Relaxed structures: F-43m InSb(111)B on R-3 La4Ti3O12(0001)

4 cells of InSb(111)B on 3 of La4Ti3O12(0001), with [1-10] along [10-10]; the film is strained by +4.1% and +4.1% in the plane and −2.4% along its normal. The learned potential PET-MAD placed the film on the substrate, for up to three pairs of terminations. DFT then relaxed up to 6 Å on each side of the interface, with the rest of the substrate held and the rest of the film rigid, and the same atoms of each slab alone.

The interface (24 In, 36 La, 108 O, 24 Sb and 27 Ti atoms), relaxed in r2SCAN+rVV10:
219
Lattice="0 9.6121 0 -8.3244 -4.8061 0 0 0 60.48" pbc="T T F"
O -7.151 -3.61 7.341
O -5.1 -1.613 7.34
La -2.775 -1.595 7.31
O -7.169 0.423 7.339
O -1.62 0.423 7.339
O -4.377 1.196 7.341
O -7.875 3.193 7.34
La -5.55 3.211 7.31
O -2.325 3.193 7.34
La 0 3.211 7.31
O -4.394 5.229 7.339
O -1.602 6.003 7.341
Ti -5.551 -3.203 8.12
Ti -2.776 1.603 8.12
Ti -0.001 6.41 8.12
La -5.551 0.001 9.248
La -0.001 0.001 9.248
La -2.776 4.807 9.248
O -6.79 -2.079 9.453
O -3.133 -0.038 9.45
O -6.735 2.112 9.459
O -1.185 2.112 9.459
O -4.015 2.727 9.453
O -5.908 4.768 9.45
O -0.358 4.768 9.45
O -3.96 6.918 9.459
O -1.24 7.533 9.453
Ti -2.774 -1.602 10.591
Ti -5.549 3.204 10.591
Ti 0 3.204 10.591
O -7.986 -3.192 11.645
O -4.315 -1.093 11.648
O -7.105 -0.512 11.637
O -1.555 -0.512 11.637
O -5.211 1.615 11.645
O -7.09 3.713 11.648
O -1.54 3.713 11.648
O -4.33 4.294 11.637
O -2.436 6.421 11.645
La -5.55 -3.204 11.744
La -2.775 1.602 11.744
La 0 6.408 11.744
Ti -5.55 0 12.927
Ti 0 0 12.927
Ti -2.775 4.806 12.927
O -5.916 -1.638 13.743
O -3.948 0.502 13.743
O -6.785 1.136 13.743
O -1.236 1.136 13.743
O -3.141 3.168 13.743
O -6.723 5.308 13.743
O -1.173 5.308 13.743
O -4.01 5.942 13.743
O -0.366 7.974 13.743
La -2.775 -1.602 14.045
La -5.55 3.204 14.045
La 0 3.204 14.045
La -5.55 -3.204 15.743
La -2.775 1.602 15.743
La 0 6.408 15.743
O -7.958 -3.168 16.046
O -4.314 -1.136 16.046
O -7.151 -0.502 16.046
O -1.602 -0.502 16.046
O -5.183 1.638 16.046
O -7.089 3.67 16.046
O -1.539 3.67 16.046
O -4.377 4.304 16.046
O -2.409 6.444 16.046
Ti -5.55 0 16.861
Ti 0 0 16.861
Ti -2.775 4.806 16.861
La -2.775 -1.602 18.045
La -5.55 3.204 18.045
La 0 3.204 18.045
O -5.87 -1.604 18.162
O -4 0.525 18.162
O -6.778 1.079 18.162
O -1.229 1.079 18.162
O -3.095 3.202 18.162
O -6.775 5.331 18.162
O -1.226 5.331 18.162
O -4.004 5.885 18.162
O -0.32 8.008 18.162
Ti -5.55 -3.204 19.241
Ti -2.775 1.602 19.241
Ti 0 6.408 19.241
O -7.096 -2.681 20.321
O -4.324 -2.127 20.321
O -8.004 0.002 20.321
O -2.454 0.002 20.321
O -4.321 2.125 20.321
O -7.099 2.679 20.321
O -1.549 2.679 20.321
O -5.229 4.808 20.321
O -1.546 6.931 20.321
La -5.55 0 20.438
La 0 0 20.438
La -2.775 4.806 20.438
Ti -2.775 -1.602 21.621
Ti -5.55 3.204 21.621
Ti 0 3.204 21.621
O -6.723 -1.1 22.437
O -4.01 -0.466 22.437
O -5.916 1.566 22.437
O -0.366 1.566 22.437
O -3.948 3.706 22.437
O -6.785 4.34 22.437
O -1.236 4.34 22.437
O -3.141 6.372 22.437
O -1.173 8.512 22.437
La -5.55 -3.204 22.739
La -2.775 1.602 22.739
La 0 6.408 22.739
La -5.55 0 24.437
La 0 0 24.437
La -2.775 4.806 24.437
O -7.089 -2.738 24.739
O -4.377 -2.104 24.739
O -7.958 0.036 24.739
O -2.409 0.036 24.739
O -4.314 2.068 24.739
O -7.151 2.702 24.739
O -1.602 2.702 24.739
O -5.183 4.842 24.739
O -1.539 6.874 24.739
Ti -2.775 -1.602 25.555
Ti -5.55 3.204 25.555
Ti 0 3.204 25.555
La -5.548 -3.172 26.735
La -2.748 1.584 26.736
La -0.029 6.394 26.736
O -4.016 -0.53 26.827
O -3.083 6.396 26.825
O -1.225 8.548 26.826
O -6.805 -1.033 26.875
O -5.918 1.604 26.882
O -0.266 1.602 26.874
O -3.98 3.683 26.883
O -1.252 4.234 26.876
O -6.75 4.322 26.883
Ti -8.315 -4.8 27.946
Ti -5.56 0.005 27.945
Ti -2.774 4.795 27.945
O -5.176 -1.681 28.908
O -1.642 0.517 28.907
O -4.294 1.081 28.915
O -8.017 3.175 28.912
O -4.338 5.353 28.915
O -1.508 5.969 28.909
La -2.775 -1.602 28.973
La -5.55 3.204 29.104
O -7.187 -3.778 29.202
O -7.01 0.47 29.201
O -2.451 3.304 29.202
La 0 3.204 29.326
Ti -5.424 -3.121 30.317
Ti -2.765 1.453 30.317
Ti -0.133 6.476 30.316
O -3.41 -0.126 31.134
O -6.911 2.306 31.119
O -4.088 2.473 31.124
O -5.646 4.835 31.123
O -3.736 6.723 31.137
O -1.177 7.823 31.136
O -6.546 -1.97 31.155
O -1.206 1.846 31.156
O -0.569 4.928 31.154
La -5.77 0.347 31.495
La -2.963 4.444 31.492
La -7.911 4.825 31.5
In -2.774 -1.601 32.508
Sb -6.982 -3.962 34.614
Sb -6.931 0.773 34.609
Sb -2.731 3.252 34.612
Sb -2.776 -1.592 35.198
In -8.32 -1.579 35.645
In -4.251 1.003 35.643
In -8.116 3.211 35.648
In -4.283 5.444 35.646
Sb -4.163 0.809 38.475
Sb -0.006 3.203 38.479
Sb -4.179 5.605 38.478
Sb 0 8 38.478
In -5.557 -1.607 39.316
In -1.395 0.796 39.316
In -5.557 3.199 39.316
In -1.395 5.603 39.316
Sb -5.558 -1.605 42.145
Sb -1.396 0.798 42.145
Sb -5.558 3.201 42.145
Sb -1.396 5.604 42.145
In -6.944 -4.01 42.993
In -2.782 -1.607 42.993
In -6.944 0.796 42.993
In -2.782 3.2 42.993
Sb -6.945 -4.008 45.822
Sb -2.783 -1.605 45.822
Sb -6.945 0.798 45.822
Sb -2.783 3.201 45.822
In -4.169 0.797 46.671
In -0.007 3.199 46.671
In -4.169 5.602 46.671
In -0.007 8.006 46.671
Sb -4.171 0.798 49.5
Sb -0.008 3.201 49.5
Sb -4.171 5.604 49.5
Sb -0.008 8.007 49.5
In -5.556 3.202 50.314
In -5.547 -1.605 50.384
In -1.399 0.789 50.384
In -1.4 5.612 50.384
In -7.037 -3.817 53.235
Sb -5.259 -1.594 53.241
Sb -1.524 0.555 53.244
Sb -5.539 3.206 53.176
In -2.548 3.205 53.245
Sb -1.516 5.849 53.243
In -7.034 0.625 53.251

The strained slab of F-43m InSb(111)B alone (24 In and 24 Sb atoms), relaxed in r2SCAN+rVV10:
48
Lattice="0 9.6121 0 -8.3244 -4.8061 0 0 0 33.6" pbc="T T F"
In -5.527 3.251 6.859
Sb -2.765 -1.582 7.863
Sb -6.833 0.984 8.277
Sb -2.917 3.228 8.265
Sb -6.849 5.498 8.271
In -8.306 -1.566 8.713
In -4.045 0.652 9.139
In -4.053 5.798 9.147
In -0.192 8.037 9.14
Sb -8.305 -1.569 11.693
Sb -4.144 0.824 11.953
Sb -8.314 3.231 11.954
Sb -4.144 5.638 11.961
In -5.535 -1.578 12.724
In -1.373 0.825 12.724
In -5.535 3.228 12.724
In -1.373 5.631 12.724
Sb -5.537 -1.577 15.553
Sb -1.375 0.827 15.553
Sb -5.537 3.23 15.553
Sb -1.375 5.633 15.553
In -6.923 -3.981 16.401
In -2.761 -1.578 16.401
In -6.923 0.825 16.401
In -2.761 3.228 16.401
Sb -6.924 -3.979 19.23
Sb -2.762 -1.577 19.23
Sb -6.924 0.827 19.23
Sb -2.762 3.23 19.23
In -8.31 -1.578 20.078
In -4.148 0.825 20.078
In -8.31 3.228 20.078
In -4.148 5.631 20.078
Sb -8.311 -1.577 22.907
Sb -4.149 0.827 22.907
Sb -8.311 3.23 22.907
Sb -4.149 5.633 22.907
In -5.535 3.23 23.722
In -5.526 -1.577 23.792
In -1.378 0.818 23.792
In -1.378 5.641 23.792
In -7.016 -3.789 26.642
Sb -5.238 -1.566 26.648
Sb -5.518 3.235 26.584
Sb -1.503 0.583 26.651
In -7.012 0.653 26.659
In -2.526 3.233 26.652
Sb -1.495 5.877 26.651

The interface (24 In, 36 La, 108 O, 24 Sb and 27 Ti atoms), relaxed in r2SCAN+rVV10:
219
Lattice="0 9.6121 0 -8.3244 -4.8061 0 0 0 64" pbc="T T F"
O -7.151 -3.61 7.122
O -5.1 -1.613 7.121
La -2.775 -1.595 7.091
O -7.169 0.423 7.12
O -1.62 0.423 7.12
O -4.377 1.196 7.122
O -7.875 3.193 7.121
La -5.55 3.211 7.091
O -2.325 3.193 7.121
La 0 3.211 7.091
O -4.394 5.229 7.12
O -1.602 6.003 7.122
Ti -5.551 -3.203 7.901
Ti -2.776 1.603 7.901
Ti -0.001 6.41 7.901
La -5.551 0.001 9.029
La -0.001 0.001 9.029
La -2.776 4.807 9.029
O -6.79 -2.079 9.234
O -3.133 -0.038 9.231
O -6.735 2.112 9.241
O -1.185 2.112 9.241
O -4.015 2.727 9.234
O -5.908 4.768 9.231
O -0.358 4.768 9.231
O -3.96 6.918 9.241
O -1.24 7.533 9.234
Ti -2.774 -1.602 10.372
Ti -5.549 3.204 10.372
Ti 0 3.204 10.372
O -7.986 -3.192 11.426
O -4.315 -1.093 11.429
O -7.105 -0.512 11.418
O -1.555 -0.512 11.418
O -5.211 1.615 11.426
O -7.09 3.713 11.429
O -1.54 3.713 11.429
O -4.33 4.294 11.418
O -2.436 6.421 11.426
La -5.55 -3.204 11.525
La -2.775 1.602 11.525
La 0 6.408 11.525
Ti -5.55 0 12.708
Ti 0 0 12.708
Ti -2.775 4.806 12.708
O -5.916 -1.638 13.524
O -3.948 0.502 13.524
O -6.785 1.136 13.524
O -1.236 1.136 13.524
O -3.141 3.168 13.524
O -6.723 5.308 13.524
O -1.173 5.308 13.524
O -4.01 5.942 13.524
O -0.366 7.974 13.524
La -2.775 -1.602 13.826
La -5.55 3.204 13.826
La 0 3.204 13.826
La -5.55 -3.204 15.524
La -2.775 1.602 15.524
La 0 6.408 15.524
O -7.958 -3.168 15.826
O -4.314 -1.136 15.826
O -7.151 -0.502 15.826
O -1.602 -0.502 15.826
O -5.183 1.638 15.826
O -7.089 3.67 15.826
O -1.539 3.67 15.826
O -4.377 4.304 15.826
O -2.409 6.444 15.826
Ti -5.55 0 16.642
Ti 0 0 16.642
Ti -2.775 4.806 16.642
La -2.775 -1.602 17.826
La -5.55 3.204 17.826
La 0 3.204 17.826
O -5.87 -1.604 17.943
O -4 0.525 17.943
O -6.778 1.079 17.943
O -1.229 1.079 17.943
O -3.095 3.202 17.943
O -6.775 5.331 17.943
O -1.226 5.331 17.943
O -4.004 5.885 17.943
O -0.32 8.008 17.943
Ti -5.55 -3.204 19.022
Ti -2.775 1.602 19.022
Ti 0 6.408 19.022
O -7.096 -2.681 20.102
O -4.324 -2.127 20.102
O -8.004 0.002 20.102
O -2.454 0.002 20.102
O -4.321 2.125 20.102
O -7.099 2.679 20.102
O -1.549 2.679 20.102
O -5.229 4.808 20.102
O -1.546 6.931 20.102
La -5.55 0 20.219
La 0 0 20.219
La -2.775 4.806 20.219
Ti -2.775 -1.602 21.402
Ti -5.55 3.204 21.402
Ti 0 3.204 21.402
O -6.723 -1.1 22.218
O -4.01 -0.466 22.218
O -5.916 1.566 22.218
O -0.366 1.566 22.218
O -3.948 3.706 22.218
O -6.785 4.34 22.218
O -1.236 4.34 22.218
O -3.141 6.372 22.218
O -1.173 8.512 22.218
La -5.55 -3.204 22.52
La -2.775 1.602 22.52
La 0 6.408 22.52
La -5.55 0 24.218
La 0 0 24.218
La -2.775 4.806 24.218
O -7.089 -2.738 24.52
O -4.377 -2.104 24.52
O -7.958 0.036 24.52
O -2.409 0.036 24.52
O -4.314 2.068 24.52
O -7.151 2.702 24.52
O -1.602 2.702 24.52
O -5.183 4.842 24.52
O -1.539 6.874 24.52
Ti -2.775 -1.602 25.336
Ti -5.55 3.204 25.336
Ti 0 3.204 25.336
La -8.322 1.603 26.529
La -2.775 1.602 26.53
La -5.548 6.405 26.53
O -6.762 -1.084 26.628
O -4 -0.517 26.633
O -5.872 1.593 26.624
O -0.328 1.594 26.629
O -3.99 3.726 26.623
O -6.777 4.29 26.627
O -1.225 4.293 26.63
O -3.099 6.402 26.631
O -1.214 8.531 26.627
Ti -5.548 0.001 27.681
Ti -8.322 4.805 27.681
Ti -2.774 4.803 27.682
O -7.124 -3.721 28.803
O -5.206 -1.566 28.823
O -7.085 0.495 28.799
O -1.527 0.483 28.814
O -4.356 1.089 28.81
O -7.975 3.224 28.806
O -2.433 3.224 28.8
O -4.313 5.293 28.805
O -1.588 5.882 28.82
La -8.321 -1.603 28.997
La -5.546 3.204 29.009
La -2.772 8.006 29.004
Ti -8.31 1.603 30.142
Ti -2.774 1.607 30.146
Ti -5.55 6.398 30.148
O -6.704 -2.04 30.948
O -3.21 0.017 30.937
O -6.719 2.002 30.947
O -1.175 2.032 30.923
O -3.918 2.787 30.947
O -5.997 4.816 30.944
O -0.415 4.809 30.928
O -3.947 6.807 30.934
O -1.146 7.575 30.94
La -5.538 -0.01 30.976
La -0.008 -0.001 30.979
La -2.76 4.809 30.981
Sb -5.349 -1.767 34.101
Sb -1.03 5.47 34.087
Sb -1.104 0.832 34.198
In -8.014 -1.657 35.286
In -3.57 0.071 35.321
In -0.447 7.941 35.331
In -3.464 6.159 35.36
Sb -8.025 -1.673 38.108
Sb -3.867 0.753 38.065
Sb -7.984 3.107 38.061
Sb -3.893 5.505 38.082
In -6.63 0.696 38.923
In -2.449 3.137 38.917
In -6.665 5.547 38.916
In -2.464 7.934 38.911
Sb -6.63 0.736 41.761
Sb -2.467 3.139 41.761
Sb -6.63 5.542 41.761
Sb -2.467 7.945 41.761
In -5.24 -1.667 42.609
In -1.078 0.736 42.609
In -5.24 3.139 42.609
In -1.078 5.542 42.609
Sb -5.242 -1.667 45.438
Sb -1.08 0.736 45.438
Sb -5.242 3.139 45.438
Sb -1.08 5.542 45.438
In -8.015 -1.667 46.286
In -3.853 0.736 46.286
In -8.015 3.139 46.286
In -3.853 5.542 46.286
Sb -8.017 -1.667 49.115
Sb -3.855 0.736 49.115
Sb -8.017 3.139 49.115
Sb -3.855 5.542 49.115
In -6.628 0.736 49.963
In -2.465 3.139 49.963
In -6.628 5.542 49.963
In -2.465 7.945 49.963
Sb -6.535 0.889 52.833
Sb -2.596 3.168 52.861
Sb -6.531 5.439 52.862
Sb -2.443 7.976 52.909
In -5.312 -1.634 53.16
In -1.008 0.849 53.197
In -1.005 5.49 53.155
In -5.228 3.154 54.233
Sb -5.448 2.774 56.862

The strained slab of F-43m InSb(111)B alone (24 In and 24 Sb atoms), relaxed in r2SCAN+rVV10:
48
Lattice="0 9.6121 0 -8.3244 -4.8061 0 0 0 35.84" pbc="T T F"
Sb -5.297 -1.71 6.539
Sb -1.025 0.767 6.542
Sb -1.031 5.439 6.538
In -7.997 -1.7 7.721
In -3.486 0.089 7.762
In -3.479 6.125 7.765
In -0.381 7.908 7.759
Sb -7.997 -1.698 10.545
Sb -3.851 0.735 10.506
Sb -7.961 3.108 10.503
Sb -3.852 5.481 10.508
In -2.445 7.916 11.339
In -6.62 0.686 11.352
In -2.421 3.111 11.352
In -6.62 5.534 11.352
Sb -6.606 0.709 14.192
Sb -2.444 3.112 14.192
Sb -6.606 5.515 14.192
Sb -2.444 7.918 14.192
In -5.216 -1.694 15.04
In -1.054 0.709 15.04
In -5.216 3.112 15.04
In -1.054 5.515 15.04
Sb -5.219 -1.694 17.869
Sb -1.057 0.709 17.869
Sb -5.219 3.111 17.869
Sb -1.057 5.515 17.869
In -7.991 -1.695 18.717
In -3.829 0.709 18.717
In -7.991 3.111 18.717
In -3.829 5.515 18.717
Sb -7.994 -1.695 21.546
Sb -3.831 0.709 21.546
Sb -7.994 3.112 21.546
Sb -3.831 5.515 21.546
In -6.604 0.708 22.394
In -2.442 3.111 22.394
In -6.604 5.515 22.394
In -2.442 7.918 22.394
Sb -6.512 0.861 25.264
Sb -2.572 3.14 25.292
Sb -6.508 5.411 25.292
Sb -2.42 7.948 25.34
In -5.289 -1.662 25.591
In -0.985 0.822 25.627
In -0.982 5.462 25.586
In -5.204 3.126 26.664
Sb -5.425 2.746 29.293
